Relaxed structures: Fm-3m AgCl(100) on Fm-3m MgSe(100)

1 cell of AgCl(100) on 1 of MgSe(100), with [01-1] along [011]; the film is strained by −0.9% and −0.9% in the plane and +1.1% along its normal. The learned potential PET-MAD placed the film on the substrate, for up to three pairs of terminations. DFT then relaxed up to 6 Å on each side of the interface, with the rest of the substrate held and the rest of the film rigid, and the same atoms of each slab alone.

The interface (8 Ag, 8 Cl, 7 Mg and 7 Se atoms), relaxed in r2SCAN+rVV10:
30
Lattice="3.8544 0 0 0 3.8544 0 0 0 51.84" pbc="T T F"
Se 1.933 1.92 6.574
Mg 0.005 3.851 6.787
Mg 1.928 1.928 9.311
Se 3.853 3.852 9.417
Mg 0 0 12.105
Se 1.927 1.927 12.105
Se 0 0 14.831
Mg 1.927 1.927 14.831
Mg 0 0 17.556
Se 1.927 1.927 17.556
Se 0.004 0.001 20.284
Mg 1.931 1.928 20.273
Se 1.935 1.926 23.005
Mg 0.008 3.854 23
Ag 1.946 1.925 25.698
Cl 0.018 3.851 25.716
Cl 1.988 1.887 28.484
Ag 0.06 3.818 28.478
Ag 2.047 1.787 31.26
Cl 0.12 3.714 31.26
Cl 2.047 1.787 34.042
Ag 0.12 3.714 34.042
Ag 2.047 1.787 36.823
Cl 0.12 3.714 36.823
Cl 2.047 1.787 39.605
Ag 0.12 3.714 39.605
Cl 0.153 3.733 42.343
Ag 2.079 1.801 42.488
Ag 0.137 3.732 45.055
Cl 2.066 1.809 45.285

The strained slab of Fm-3m AgCl(100) alone (8 Ag and 8 Cl atoms), relaxed in r2SCAN+rVV10:
16
Lattice="3.8544 0 0 0 3.8544 0 0 0 33.6" pbc="T T F"
Cl 0.137 0.567 6.966
Ag 2.063 2.571 7.334
Ag 0.146 3.651 9.686
Cl 2.073 1.736 9.911
Ag 2.076 1.734 12.633
Cl 0.148 3.662 12.633
Cl 2.076 1.734 15.415
Ag 0.148 3.662 15.415
Ag 2.076 1.734 18.196
Cl 0.148 3.662 18.196
Cl 2.076 1.734 20.978
Ag 0.148 3.662 20.978
Cl 0.181 3.68 23.717
Ag 2.108 1.748 23.861
Ag 0.166 3.679 26.428
Cl 2.094 1.757 26.658
